Relaxed point defects in SrCa3Se4 (P63mc)

Each is one defect in a periodic cell, named by the atoms that it adds and removes. Nearby atoms may have rearranged, and its site needn't be the most stable one. Unless it was free, the lattice is the bulk crystal's, which may come from another functional.

Se in place of one Ca atom (Ca41Se57Sr14, charge -4), loosely relaxed in r2SCAN+rVV10:
112
Lattice="-8.4294 -7.3001 0 -10.5367 3.65 0 -2.1073 3.65 -28.0904" pbc="T T T"
Sr -14.748 -1.228 -26.235
Sr -10.535 -1.233 -26.235
Sr -16.851 2.42 -26.233
Sr -12.641 2.424 -26.237
Sr -8.426 2.421 -26.236
Sr -4.216 2.427 -26.235
Sr -10.532 6.072 -26.239
Se -8.414 -2.442 -24.36
Se -14.725 1.21 -24.355
Se -10.525 1.203 -24.357
Se -6.305 1.211 -24.353
Se -12.631 4.872 -24.369
Se -8.41 4.853 -24.356
Se -12.632 -2.428 -24.349
Ca -10.542 -3.657 -22.687
Ca -16.829 -0.017 -22.71
Ca -8.415 -0.017 -22.712
Ca -14.72 3.646 -22.697
Ca -10.545 3.637 -22.725
Ca -6.304 3.638 -22.682
Ca -12.639 0 -22.639
Se -18.946 -1.163 -20.966
Se -6.246 -1.253 -20.95
Se -14.702 -1.238 -20.906
Se -10.505 -1.221 -20.932
Se -12.614 2.444 -20.909
Se -8.44 2.43 -20.929
Se -4.191 2.407 -20.903
Ca -8.301 -0.072 -19.217
Ca -10.515 3.852 -19.237
Ca -10.569 -3.58 -19.05
Ca -16.745 -0.059 -19.14
Ca -14.71 3.613 -19.118
Ca -6.347 3.597 -19.126
Ca -12.457 -0.061 -18.943
Se -8.277 -2.685 -17.498
Se -12.803 -2.536 -17.478
Se -16.844 -2.485 -17.412
Se -14.76 1.207 -17.4
Se -6.293 1.157 -17.439
Se -10.844 1.805 -17.402
Se -12.686 4.888 -17.423
Se -9.948 -0.436 -17.061
Ca -19.007 -1.264 -15.69
Ca -14.722 -1.238 -15.712
Ca -6.466 -1.233 -15.704
Ca -8.501 2.26 -15.733
Ca -4.214 2.482 -15.706
Ca -12.831 2.465 -15.561
Se -10.548 -3.755 -13.968
Se -16.889 -0.033 -14.02
Se -12.749 0.044 -13.958
Se -4.31 0.027 -13.975
Se -10.556 3.617 -13.989
Se -6.372 3.629 -14.031
Se -8.345 0.024 -13.852
Sr -16.885 -2.457 -12.162
Sr -12.638 -2.43 -12.241
Sr -8.481 -2.444 -12.2
Sr -10.564 1.161 -12.2
Sr -14.812 1.209 -12.14
Sr -6.335 1.242 -12.089
Sr -2.128 1.189 -12.138
Se -8.439 -4.881 -10.258
Se -14.769 -1.246 -10.271
Se -10.563 -1.236 -10.262
Se -12.667 2.407 -10.254
Se -6.355 -1.233 -10.233
Se -8.471 2.433 -10.241
Se -4.218 2.444 -10.24
Ca -14.771 -3.66 -8.583
Ca -10.543 -3.658 -8.586
Ca -6.337 -3.671 -8.589
Ca -12.664 -0.023 -8.592
Ca -8.457 -0.015 -8.586
Ca -4.231 -0.015 -8.583
Ca -10.565 3.637 -8.585
Se -16.872 -2.445 -6.816
Se -12.654 -2.445 -6.82
Se -8.438 -2.446 -6.819
Se -14.76 1.2 -6.821
Se -10.551 1.204 -6.822
Se -6.334 1.204 -6.82
Se -2.118 1.209 -6.817
Ca -14.751 -3.658 -5.036
Ca -10.537 -3.656 -5.034
Ca -6.322 -3.659 -5.035
Ca -12.642 -0.008 -5.038
Ca -8.431 -0.008 -5.037
Ca -4.215 -0.01 -5.037
Ca -10.537 3.64 -5.035
Se -12.651 -4.881 -3.377
Se -8.437 -4.881 -3.377
Se -14.756 -1.229 -3.376
Se -10.543 -1.23 -3.374
Se -6.329 -1.228 -3.377
Se -12.652 2.42 -3.376
Se -8.434 2.42 -3.375
Ca -10.536 -6.093 -1.668
Ca -16.859 -2.442 -1.668
Ca -12.643 -2.445 -1.668
Ca -8.426 -2.446 -1.668
Ca -4.216 -2.443 -1.668
Ca -10.536 1.207 -1.668
Ca -6.32 1.206 -1.667
Se -14.752 -3.661 -0.005
Se -10.535 -3.662 -0.005
Se -6.32 -3.663 0
Se -12.645 -0.01 -0.006
Se -8.428 -0.014 -0.006
Se -4.214 -0.011 -0.004
Se -10.538 3.637 -0.005

Se in place of one Ca atom (Ca41Se57Sr14, charge +1, atomic moments summing to 0.7 μB), relaxed in r2SCAN+rVV10:
112
Lattice="-8.4294 -7.3001 0 -10.5367 3.65 0 -2.1073 3.65 -28.0904" pbc="T T T"
Se -10.533 -3.63 -28.086
Se -16.859 0.022 -28.08
Se -12.649 0.022 -28.08
Se -8.429 0.027 -28.079
Se -14.748 3.674 -28.084
Se -10.527 3.675 -28.081
Se -6.319 3.668 -28.079
Sr -14.759 -1.193 -26.234
Sr -10.54 -1.191 -26.235
Sr -16.861 2.473 -26.236
Sr -12.634 2.473 -26.237
Sr -8.423 2.467 -26.22
Sr -4.199 2.463 -26.226
Sr -10.543 6.116 -26.224
Se -10.535 1.25 -24.353
Se -14.753 1.262 -24.355
Se -12.654 -2.402 -24.331
Se -8.425 -2.393 -24.328
Se -6.278 1.275 -24.301
Se -12.638 4.923 -24.299
Se -8.465 4.923 -24.295
Ca -12.669 0.046 -22.704
Ca -16.835 0.097 -22.687
Ca -8.395 0.066 -22.697
Ca -10.571 3.628 -22.672
Ca -14.709 3.65 -22.666
Ca -6.358 3.742 -22.686
Ca -10.538 -3.529 -22.643
Se -10.541 -1.041 -20.982
Se -14.789 -1.191 -20.895
Se -6.301 -1.17 -20.887
Se -12.64 2.449 -20.881
Se -8.408 2.49 -20.892
Se -19.121 -1.149 -20.741
Se -4.065 2.508 -20.741
Se -10.533 -3.724 -19.303
Ca -16.848 0.007 -19.101
Ca -12.634 -0.013 -19.133
Ca -8.444 0.003 -19.137
Ca -14.725 3.599 -19.058
Ca -10.557 3.596 -19.054
Ca -6.345 3.653 -19.094
Se -12.499 -2.549 -17.588
Se -8.586 -2.549 -17.594
Se -16.853 -2.45 -17.433
Se -14.761 1.158 -17.418
Se -10.538 1.167 -17.425
Se -6.333 1.178 -17.442
Se -12.642 4.728 -17.358
Ca -19 -1.269 -15.734
Ca -10.54 -1.27 -15.742
Ca -14.774 -1.249 -15.708
Ca -6.311 -1.231 -15.711
Ca -12.639 2.355 -15.68
Ca -8.433 2.403 -15.719
Ca -4.189 2.38 -15.738
Se -10.54 -3.68 -14.059
Se -12.651 -0.068 -14.063
Se -16.879 -0.022 -14.084
Se -8.434 -0.045 -14.08
Se -4.224 -0.039 -14.05
Se -6.309 3.623 -14.081
Se -10.533 3.613 -14.042
Sr -16.859 -2.456 -12.174
Sr -12.644 -2.469 -12.161
Sr -8.436 -2.459 -12.169
Sr -14.757 1.188 -12.166
Sr -10.541 1.183 -12.168
Sr -6.325 1.192 -12.172
Sr -2.111 1.189 -12.166
Se -8.428 -4.886 -10.309
Se -14.756 -1.237 -10.307
Se -10.537 -1.238 -10.304
Se -6.326 -1.237 -10.309
Se -12.647 2.409 -10.308
Se -8.431 2.413 -10.313
Se -4.219 2.409 -10.303
Ca -14.754 -3.665 -8.611
Ca -10.537 -3.666 -8.611
Ca -6.326 -3.663 -8.61
Ca -12.645 -0.016 -8.612
Ca -8.43 -0.014 -8.611
Ca -4.218 -0.016 -8.612
Ca -10.538 3.636 -8.614
Se -16.86 -2.441 -6.848
Se -12.644 -2.441 -6.848
Se -8.431 -2.44 -6.846
Se -14.751 1.208 -6.848
Se -10.538 1.21 -6.848
Se -6.323 1.209 -6.847
Se -2.108 1.209 -6.848
Ca -14.75 -3.649 -5.08
Ca -10.537 -3.649 -5.078
Ca -6.321 -3.649 -5.08
Ca -12.644 -0.001 -5.079
Ca -8.429 0.002 -5.079
Ca -4.214 0 -5.08
Ca -10.536 3.651 -5.08
Se -12.643 -4.862 -3.379
Se -8.427 -4.859 -3.38
Se -14.752 -1.211 -3.38
Se -10.534 -1.21 -3.38
Se -6.322 -1.21 -3.38
Se -12.642 2.44 -3.381
Se -8.427 2.442 -3.381
Ca -10.534 -6.07 -1.698
Ca -16.857 -2.42 -1.697
Ca -12.644 -2.421 -1.7
Ca -8.429 -2.42 -1.696
Ca -4.213 -2.42 -1.7
Ca -10.532 1.231 -1.7
Ca -6.32 1.23 -1.699

Se in place of one Ca atom (Ca41Se57Sr14, charge -1, atomic moments summing to 0.6 μB), relaxed in r2SCAN+rVV10:
112
Lattice="-8.4294 -7.3001 0 -10.5367 3.65 0 -2.1073 3.65 -28.0904" pbc="T T T"
Se -12.635 -0.002 -28.084
Sr -14.745 -1.24 -26.22
Sr -10.536 -1.241 -26.167
Sr -16.89 2.42 -26.243
Sr -12.638 2.446 -26.202
Sr -8.437 2.429 -26.233
Sr -4.179 2.452 -26.201
Sr -10.54 6.088 -26.18
Se -14.804 1.236 -24.402
Se -6.292 1.226 -24.43
Se -8.415 4.841 -24.384
Se -12.647 -2.435 -24.334
Se -8.428 -2.443 -24.329
Se -10.532 1.197 -24.337
Se -12.637 4.865 -24.324
Ca -16.876 -0.038 -22.663
Ca -12.808 0.064 -22.734
Ca -8.258 0.058 -22.726
Ca -6.319 3.638 -22.661
Ca -14.765 3.657 -22.653
Ca -10.508 3.628 -22.646
Ca -10.533 -3.745 -22.365
Se -10.541 -0.978 -21.304
Se -18.827 -1.311 -20.959
Se -4.351 2.351 -20.964
Se -6.345 -1.259 -20.893
Se -14.709 -1.229 -20.893
Se -12.669 2.421 -20.904
Se -8.423 2.401 -20.885
Se -10.522 -2.252 -19.293
Ca -16.887 -0.041 -19.123
Ca -12.632 -0.026 -19.09
Ca -8.434 -0.031 -19.096
Ca -6.29 3.613 -19.127
Ca -14.718 3.69 -19.116
Ca -10.582 3.698 -19.118
Se -16.859 -2.467 -17.426
Se -14.755 1.199 -17.434
Se -10.528 1.222 -17.426
Se -6.328 1.191 -17.418
Se -12.653 4.794 -17.386
Se -8.305 -2.461 -17.306
Se -12.779 -2.448 -17.304
Ca -19.008 -1.271 -15.774
Ca -10.541 -1.257 -15.786
Ca -4.179 2.395 -15.771
Ca -14.811 -1.208 -15.708
Ca -6.277 -1.212 -15.703
Ca -12.644 2.417 -15.743
Ca -8.426 2.42 -15.738
Se -10.538 -3.673 -14.034
Se -16.879 -0.02 -14.012
Se -12.646 -0.024 -14.032
Se -8.438 -0.017 -14.036
Se -4.209 -0.018 -14.005
Se -10.529 3.624 -14.019
Se -6.326 3.621 -14.027
Sr -16.86 -2.46 -12.178
Sr -12.645 -2.463 -12.191
Sr -8.441 -2.452 -12.185
Sr -14.752 1.192 -12.174
Sr -10.542 1.192 -12.184
Sr -6.328 1.196 -12.18
Sr -2.102 1.198 -12.178
Se -8.429 -4.886 -10.286
Se -14.751 -1.243 -10.287
Se -10.541 -1.238 -10.287
Se -6.327 -1.238 -10.288
Se -12.645 2.413 -10.285
Se -8.433 2.409 -10.283
Se -4.217 2.409 -10.287
Ca -14.752 -3.673 -8.619
Ca -10.539 -3.67 -8.622
Ca -6.323 -3.669 -8.62
Ca -12.646 -0.022 -8.621
Ca -8.432 -0.023 -8.619
Ca -4.217 -0.022 -8.62
Ca -10.537 3.63 -8.619
Se -8.432 -2.45 -6.841
Se -16.859 -2.448 -6.84
Se -12.644 -2.45 -6.841
Se -14.753 1.199 -6.841
Se -10.539 1.199 -6.841
Se -6.322 1.2 -6.84
Se -2.109 1.202 -6.842
Ca -14.75 -3.662 -5.077
Ca -10.538 -3.66 -5.077
Ca -6.322 -3.661 -5.076
Ca -12.645 -0.01 -5.077
Ca -8.43 -0.012 -5.077
Ca -4.214 -0.012 -5.077
Ca -10.537 3.638 -5.079
Se -12.642 -4.876 -3.385
Se -8.43 -4.877 -3.388
Se -14.749 -1.228 -3.386
Se -10.539 -1.224 -3.386
Se -6.323 -1.226 -3.386
Se -12.643 2.427 -3.385
Se -8.43 2.423 -3.388
Ca -10.533 -6.086 -1.678
Ca -16.856 -2.442 -1.685
Ca -12.64 -2.441 -1.675
Ca -8.436 -2.439 -1.683
Ca -4.213 -2.444 -1.683
Ca -10.539 1.213 -1.681
Ca -6.32 1.208 -1.683
Se -18.954 -3.65 -0.01
Se -14.752 -3.667 -0.013
Se -6.34 -3.657 -0.017
Se -12.642 -0.002 -0.004
Se -8.434 0.002 -0.008
Se -4.208 -0.014 -0.016

Sr in place of one Se atom (Ca42Se55Sr15, charge +2), loosely relaxed in r2SCAN+rVV10:
112
Lattice="-8.4294 -7.3001 0 -10.5367 3.65 0 -2.1073 3.65 -28.0904" pbc="T T T"
Se -12.639 -0.006 -28.083
Se -10.541 3.622 -28.083
Sr -16.872 2.428 -26.371
Sr -14.785 -1.237 -26.322
Sr -8.44 2.42 -26.252
Sr -4.169 2.436 -26.34
Sr -10.522 6.072 -26.298
Sr -10.542 -1.224 -26.247
Sr -12.643 2.42 -26.244
Se -6.217 1.245 -24.45
Se -12.672 -2.466 -24.393
Se -8.422 -2.471 -24.392
Se -14.873 1.253 -24.422
Se -8.416 4.843 -24.351
Se -12.623 4.883 -24.357
Se -10.536 1.109 -24.093
Ca -13.046 -0.096 -22.87
Ca -8.029 -0.104 -22.877
Ca -10.555 -3.615 -22.68
Ca -16.927 -0.038 -22.696
Ca -6.29 3.622 -22.71
Ca -14.704 3.684 -22.717
Ca -10.529 3.75 -22.723
Se -14.84 -1.27 -20.892
Se -18.994 -1.22 -20.893
Se -6.23 -1.249 -20.893
Sr -10.53 0.488 -20.891
Se -12.709 2.391 -20.892
Se -8.33 2.368 -20.893
Se -4.212 2.423 -20.897
Ca -10.556 -3.619 -19.114
Ca -16.927 -0.037 -19.096
Ca -6.288 3.622 -19.082
Ca -14.707 3.686 -19.074
Ca -10.526 3.749 -19.054
Ca -13.042 -0.094 -18.911
Ca -8.029 -0.103 -18.905
Se -10.534 1.103 -17.688
Se -16.84 -2.454 -17.424
Se -12.67 -2.468 -17.391
Se -8.425 -2.475 -17.392
Se -14.872 1.253 -17.358
Se -12.627 4.881 -17.422
Se -6.218 1.249 -17.331
Ca -18.954 -1.23 -15.659
Ca -10.543 -1.23 -15.71
Ca -12.654 2.431 -15.7
Ca -8.425 2.431 -15.692
Ca -14.784 -1.24 -15.625
Ca -6.334 -1.226 -15.591
Ca -4.173 2.44 -15.618
Se -12.638 0 -14.07
Se -8.457 0.01 -14.053
Se -10.539 3.62 -14.07
Se -10.514 -3.641 -14.029
Se -16.867 -0.014 -14.003
Se -4.196 -0.012 -14.019
Se -6.332 3.635 -14.027
Sr -16.866 -2.449 -12.122
Sr -12.641 -2.441 -12.135
Sr -8.433 -2.432 -12.117
Sr -14.745 1.208 -12.123
Sr -10.545 1.213 -12.132
Sr -6.32 1.213 -12.126
Sr -2.098 1.217 -12.128
Se -8.427 -4.871 -10.288
Se -14.748 -1.225 -10.294
Se -10.541 -1.217 -10.291
Se -6.319 -1.219 -10.292
Se -12.643 2.431 -10.292
Se -8.433 2.422 -10.29
Se -4.212 2.43 -10.296
Ca -14.749 -3.657 -8.601
Ca -10.539 -3.653 -8.601
Ca -6.319 -3.654 -8.6
Ca -12.644 -0.001 -8.597
Ca -8.43 -0.004 -8.597
Ca -4.213 0 -8.6
Ca -10.537 3.645 -8.597
Se -16.858 -2.439 -6.845
Se -12.645 -2.437 -6.845
Se -8.43 -2.439 -6.848
Se -14.751 1.215 -6.845
Se -10.536 1.214 -6.843
Se -6.32 1.213 -6.843
Se -2.107 1.214 -6.845
Ca -14.749 -3.653 -5.089
Ca -10.538 -3.653 -5.092
Ca -6.323 -3.654 -5.093
Ca -12.644 -0.001 -5.092
Ca -8.429 -0.006 -5.093
Ca -4.211 -0.005 -5.089
Ca -10.539 3.646 -5.089
Se -12.641 -4.876 -3.389
Se -8.435 -4.867 -3.395
Se -14.749 -1.217 -3.391
Se -10.536 -1.218 -3.396
Se -6.324 -1.225 -3.395
Se -12.641 2.428 -3.388
Se -8.428 2.426 -3.396
Ca -16.862 -2.431 -1.753
Ca -10.535 -6.089 -1.736
Ca -12.635 -2.441 -1.745
Ca -8.44 -2.437 -1.739
Ca -4.215 -2.437 -1.74
Ca -10.527 1.212 -1.739
Ca -6.327 1.199 -1.742
Se -14.758 -3.664 -0.053
Se -18.94 -3.634 -0.028
Se -6.353 -3.639 -0.014
Se -12.617 -0.016 -0.03
Se -4.229 -0.024 -0.018

Sr in place of one Se atom (Ca42Se55Sr15, charge +4), relaxed in r2SCAN+rVV10:
112
Lattice="-8.4294 -7.3001 0 -10.5367 3.65 0 -2.1073 3.65 -28.0904" pbc="T T T"
Se -12.641 -0.026 -28.083
Se -10.542 3.626 -28.076
Sr -14.783 -1.241 -26.357
Sr -12.672 2.398 -26.353
Sr -16.901 2.454 -26.438
Sr -4.148 2.455 -26.408
Sr -10.54 -1.227 -26.29
Sr -8.419 2.445 -26.316
Sr -10.509 6.076 -26.334
Se -14.956 1.298 -24.465
Se -6.148 1.307 -24.485
Se -12.608 4.751 -24.409
Se -12.612 -2.432 -24.3
Se -8.481 -2.446 -24.295
Se -8.409 4.844 -24.327
Se -10.535 1.025 -23.977
Ca -13.13 0.028 -22.97
Ca -7.95 0.017 -22.979
Ca -10.553 -3.898 -22.843
Ca -16.938 -0.031 -22.713
Ca -6.273 3.649 -22.726
Ca -14.723 3.667 -22.741
Ca -10.501 3.714 -22.732
Se -19.026 -1.199 -20.891
Se -14.721 -1.233 -20.892
Se -6.362 -1.229 -20.894
Sr -10.531 0.429 -20.893
Se -12.699 2.326 -20.892
Se -8.358 2.317 -20.892
Se -4.16 2.449 -20.895
Ca -16.937 -0.029 -19.08
Ca -6.271 3.652 -19.063
Ca -14.726 3.671 -19.048
Ca -10.499 3.713 -19.041
Ca -10.554 -3.902 -18.942
Ca -13.129 0.029 -18.809
Ca -7.95 0.016 -18.802
Se -10.535 1.014 -17.816
Se -8.482 -2.453 -17.49
Se -12.611 -2.435 -17.484
Se -16.834 -2.453 -17.448
Se -12.613 4.751 -17.372
Se -14.957 1.304 -17.32
Se -6.15 1.312 -17.297
Ca -10.541 -1.236 -15.685
Ca -18.943 -1.229 -15.622
Ca -14.791 -1.234 -15.598
Ca -12.692 2.418 -15.596
Ca -8.391 2.462 -15.626
Ca -4.152 2.456 -15.553
Ca -6.36 -1.198 -15.523
Se -12.641 -0.015 -14.085
Se -8.476 0.027 -14.068
Se -10.537 3.618 -14.081
Se -14.743 -3.647 -14.026
Se -10.496 -3.632 -14.039
Se -16.872 -0.007 -14.017
Se -4.211 0.001 -14.001
Sr -16.866 -2.442 -12.084
Sr -12.633 -2.432 -12.093
Sr -8.432 -2.424 -12.083
Sr -14.748 1.207 -12.083
Sr -10.55 1.213 -12.098
Sr -6.328 1.22 -12.081
Sr -2.097 1.219 -12.088
Se -8.428 -4.865 -10.29
Se -14.748 -1.226 -10.293
Se -10.538 -1.214 -10.289
Se -6.32 -1.218 -10.291
Se -12.642 2.432 -10.292
Se -8.439 2.427 -10.291
Se -4.212 2.434 -10.295
Ca -14.752 -3.655 -8.589
Ca -10.538 -3.652 -8.588
Ca -6.32 -3.654 -8.589
Ca -12.645 -0.002 -8.587
Ca -8.43 -0.002 -8.586
Ca -4.213 0.001 -8.59
Ca -10.539 3.649 -8.587
Se -16.858 -2.438 -6.845
Se -12.645 -2.436 -6.846
Se -8.43 -2.437 -6.849
Se -14.751 1.215 -6.846
Se -10.538 1.215 -6.845
Se -6.321 1.213 -6.845
Se -2.108 1.214 -6.846
Ca -14.749 -3.653 -5.101
Ca -10.537 -3.653 -5.103
Ca -6.325 -3.653 -5.103
Ca -12.643 -0.001 -5.1
Ca -8.431 -0.004 -5.104
Ca -4.213 -0.003 -5.101
Ca -10.536 3.648 -5.101
Se -12.641 -4.874 -3.388
Se -8.433 -4.867 -3.394
Se -14.752 -1.216 -3.389
Se -10.536 -1.219 -3.391
Se -6.327 -1.222 -3.393
Se -12.64 2.432 -3.387
Se -8.427 2.428 -3.392
Ca -10.53 -6.087 -1.77
Ca -16.86 -2.428 -1.782
Ca -12.64 -2.442 -1.778
Ca -8.441 -2.436 -1.77
Ca -4.219 -2.431 -1.777
Ca -10.526 1.216 -1.773
Ca -6.325 1.205 -1.772
Se -14.754 -3.66 -0.04
Se -18.92 -3.627 -0.024
Se -6.371 -3.623 -0.011
Se -12.63 -0.007 -0.041
Se -4.219 -0.015 -0.02

Sr in place of one Se atom (Ca42Se55Sr15, charge +3, atomic moments summing to 0.2 μB), loosely relaxed in r2SCAN+rVV10:
112
Lattice="-8.4294 -7.3001 0 -10.5367 3.65 0 -2.1073 3.65 -28.0904" pbc="T T T"
Se -12.64 -0.013 -28.083
Se -10.542 3.624 -28.081
Sr -16.886 2.437 -26.404
Sr -4.164 2.446 -26.372
Sr -14.782 -1.24 -26.345
Sr -10.539 -1.221 -26.273
Sr -12.651 2.413 -26.292
Sr -8.434 2.431 -26.287
Sr -10.515 6.074 -26.318
Se -6.197 1.269 -24.466
Se -12.646 -2.45 -24.363
Se -8.445 -2.46 -24.358
Se -14.901 1.272 -24.438
Se -12.622 4.843 -24.377
Se -8.408 4.845 -24.347
Se -10.536 1.078 -24.031
Ca -8.004 -0.056 -22.922
Ca -13.073 -0.048 -22.914
Ca -10.556 -3.725 -22.741
Ca -16.928 -0.034 -22.707
Ca -6.28 3.635 -22.72
Ca -14.717 3.682 -22.728
Ca -10.517 3.759 -22.739
Se -19.002 -1.208 -20.892
Se -14.785 -1.248 -20.893
Se -6.298 -1.239 -20.893
Sr -10.53 0.496 -20.891
Se -12.714 2.366 -20.891
Se -8.335 2.355 -20.892
Se -4.193 2.434 -20.896
Ca -16.926 -0.033 -19.085
Ca -6.279 3.636 -19.07
Ca -14.72 3.683 -19.062
Ca -10.556 -3.732 -19.046
Ca -10.516 3.755 -19.037
Ca -8.002 -0.055 -18.852
Ca -13.074 -0.046 -18.861
Se -10.536 1.069 -17.753
Se -16.834 -2.452 -17.431
Se -12.645 -2.454 -17.422
Se -8.445 -2.468 -17.426
Se -12.626 4.839 -17.405
Se -14.902 1.275 -17.343
Se -6.196 1.274 -17.317
Ca -10.54 -1.234 -15.692
Ca -12.671 2.43 -15.651
Ca -8.41 2.445 -15.659
Ca -18.949 -1.229 -15.637
Ca -14.785 -1.239 -15.607
Ca -6.345 -1.217 -15.558
Ca -4.167 2.446 -15.591
Se -12.638 -0.006 -14.077
Se -8.465 0.017 -14.059
Se -10.538 3.617 -14.075
Se -10.509 -3.64 -14.03
Se -16.868 -0.014 -14.005
Se -4.203 -0.006 -14.012
Se -6.324 3.639 -14.025
Sr -16.866 -2.452 -12.103
Sr -12.64 -2.437 -12.114
Sr -8.432 -2.428 -12.099
Sr -14.743 1.207 -12.104
Sr -10.548 1.213 -12.117
Sr -6.326 1.211 -12.106
Sr -2.096 1.211 -12.11
Se -8.427 -4.871 -10.289
Se -14.75 -1.228 -10.293
Se -10.54 -1.217 -10.289
Se -6.318 -1.222 -10.29
Se -12.642 2.428 -10.289
Se -8.435 2.42 -10.289
Se -4.212 2.428 -10.296
Ca -14.75 -3.659 -8.595
Ca -10.538 -3.656 -8.595
Ca -6.319 -3.657 -8.594
Ca -12.645 -0.005 -8.592
Ca -8.429 -0.007 -8.592
Ca -4.212 -0.003 -8.594
Ca -10.537 3.644 -8.593
Se -16.858 -2.442 -6.845
Se -12.645 -2.439 -6.845
Se -8.429 -2.441 -6.848
Se -14.751 1.211 -6.846
Se -10.537 1.211 -6.845
Se -6.32 1.209 -6.844
Se -2.107 1.21 -6.846
Ca -14.75 -3.656 -5.097
Ca -10.538 -3.656 -5.1
Ca -6.322 -3.657 -5.099
Ca -12.643 -0.003 -5.097
Ca -8.43 -0.006 -5.099
Ca -4.212 -0.008 -5.096
Ca -10.538 3.643 -5.096
Se -12.642 -4.877 -3.391
Se -8.434 -4.869 -3.396
Se -14.749 -1.22 -3.392
Se -10.536 -1.223 -3.396
Se -6.326 -1.227 -3.395
Se -12.641 2.427 -3.387
Se -8.427 2.426 -3.394
Ca -10.534 -6.088 -1.754
Ca -16.86 -2.43 -1.768
Ca -12.636 -2.444 -1.761
Ca -8.442 -2.438 -1.753
Ca -4.217 -2.438 -1.759
Ca -10.526 1.21 -1.757
Ca -6.326 1.199 -1.758
Se -14.756 -3.664 -0.051
Se -18.932 -3.632 -0.029
Se -6.36 -3.632 -0.014
Se -12.621 -0.014 -0.034
Se -4.225 -0.022 -0.021

Sr in place of one Se atom (Ca42Se55Sr15, charge +1, atomic moments summing to 0.4 μB), relaxed in r2SCAN+rVV10:
112
Lattice="-8.4294 -7.3001 0 -10.5367 3.65 0 -2.1073 3.65 -28.0904" pbc="T T T"
Se -12.639 -0.001 -28.081
Se -10.54 3.617 -28.084
Sr -14.772 -1.231 -26.285
Sr -16.867 2.429 -26.334
Sr -4.174 2.435 -26.304
Sr -10.531 6.067 -26.28
Sr -10.545 -1.223 -26.221
Sr -12.638 2.412 -26.205
Sr -8.439 2.408 -26.222
Se -12.675 -2.462 -24.393
Se -8.412 -2.471 -24.41
Se -14.861 1.249 -24.413
Se -6.227 1.233 -24.44
Se -8.422 4.849 -24.371
Se -12.626 4.888 -24.37
Se -10.532 1.118 -24.113
Ca -13.052 -0.114 -22.765
Ca -8.034 -0.127 -22.805
Ca -10.547 -3.592 -22.674
Ca -16.92 -0.029 -22.686
Ca -6.299 3.622 -22.705
Ca -14.698 3.687 -22.702
Ca -10.537 3.765 -22.708
Se -14.953 -1.318 -20.894
Se -19.01 -1.204 -20.894
Sr -10.52 0.549 -20.917
Se -16.686 2.38 -20.892
Se -8.323 2.412 -20.893
Se -4.214 2.446 -20.897
Se -12.698 2.466 -20.896
Ca -10.547 -3.592 -19.122
Ca -16.92 -0.028 -19.105
Ca -6.295 3.625 -19.089
Ca -14.699 3.691 -19.092
Ca -10.534 3.758 -19.079
Ca -13.054 -0.105 -19.012
Ca -8.034 -0.122 -18.97
Se -10.533 1.114 -17.674
Se -16.848 -2.452 -17.41
Se -12.67 -2.461 -17.393
Se -8.416 -2.473 -17.375
Se -14.861 1.254 -17.366
Se -12.626 4.884 -17.416
Se -6.226 1.24 -17.342
Ca -18.961 -1.234 -15.688
Ca -14.773 -1.23 -15.672
Ca -10.545 -1.225 -15.74
Ca -12.644 2.419 -15.743
Ca -8.433 2.416 -15.729
Ca -4.173 2.437 -15.659
Ca -6.332 -1.223 -15.629
Se -12.637 0.003 -14.066
Se -8.454 0.005 -14.051
Se -10.539 3.617 -14.066
Se -10.52 -3.643 -14.027
Se -16.864 -0.016 -14.012
Se -4.194 -0.014 -14.027
Se -6.33 3.636 -14.036
Sr -12.643 -2.435 -12.155
Sr -10.542 1.206 -12.151
Sr -16.863 -2.452 -12.143
Sr -8.431 -2.433 -12.14
Sr -14.745 1.206 -12.143
Sr -6.323 1.208 -12.148
Sr -2.1 1.21 -12.149
Se -8.429 -4.873 -10.293
Se -14.749 -1.227 -10.294
Se -10.539 -1.221 -10.292
Se -6.32 -1.224 -10.293
Se -12.639 2.427 -10.293
Se -8.434 2.42 -10.292
Se -4.212 2.429 -10.299
Ca -14.751 -3.66 -8.608
Ca -10.538 -3.656 -8.607
Ca -6.32 -3.658 -8.606
Ca -12.645 -0.006 -8.604
Ca -8.429 -0.008 -8.604
Ca -4.213 -0.004 -8.609
Ca -10.536 3.645 -8.602
Se -16.856 -2.441 -6.842
Se -12.647 -2.44 -6.845
Se -8.429 -2.441 -6.846
Se -14.751 1.21 -6.843
Se -10.537 1.21 -6.843
Se -6.32 1.209 -6.844
Se -2.109 1.21 -6.844
Ca -14.749 -3.658 -5.08
Ca -10.539 -3.655 -5.086
Ca -6.324 -3.657 -5.083
Ca -12.642 -0.005 -5.08
Ca -8.429 -0.007 -5.084
Ca -4.214 -0.007 -5.08
Ca -10.537 3.643 -5.082
Se -12.641 -4.876 -3.387
Se -8.435 -4.872 -3.392
Se -14.751 -1.221 -3.388
Se -10.533 -1.224 -3.39
Se -6.325 -1.228 -3.391
Se -12.642 2.429 -3.383
Se -8.428 2.424 -3.389
Ca -10.538 -6.086 -1.707
Ca -16.862 -2.434 -1.724
Ca -12.636 -2.442 -1.718
Ca -8.436 -2.444 -1.714
Ca -4.214 -2.441 -1.713
Ca -10.528 1.208 -1.714
Ca -6.324 1.196 -1.718
Se -14.753 -3.666 -0.044
Se -18.948 -3.639 -0.026
Se -6.346 -3.645 -0.009
Se -12.616 -0.017 -0.022
Se -4.227 -0.022 -0.012
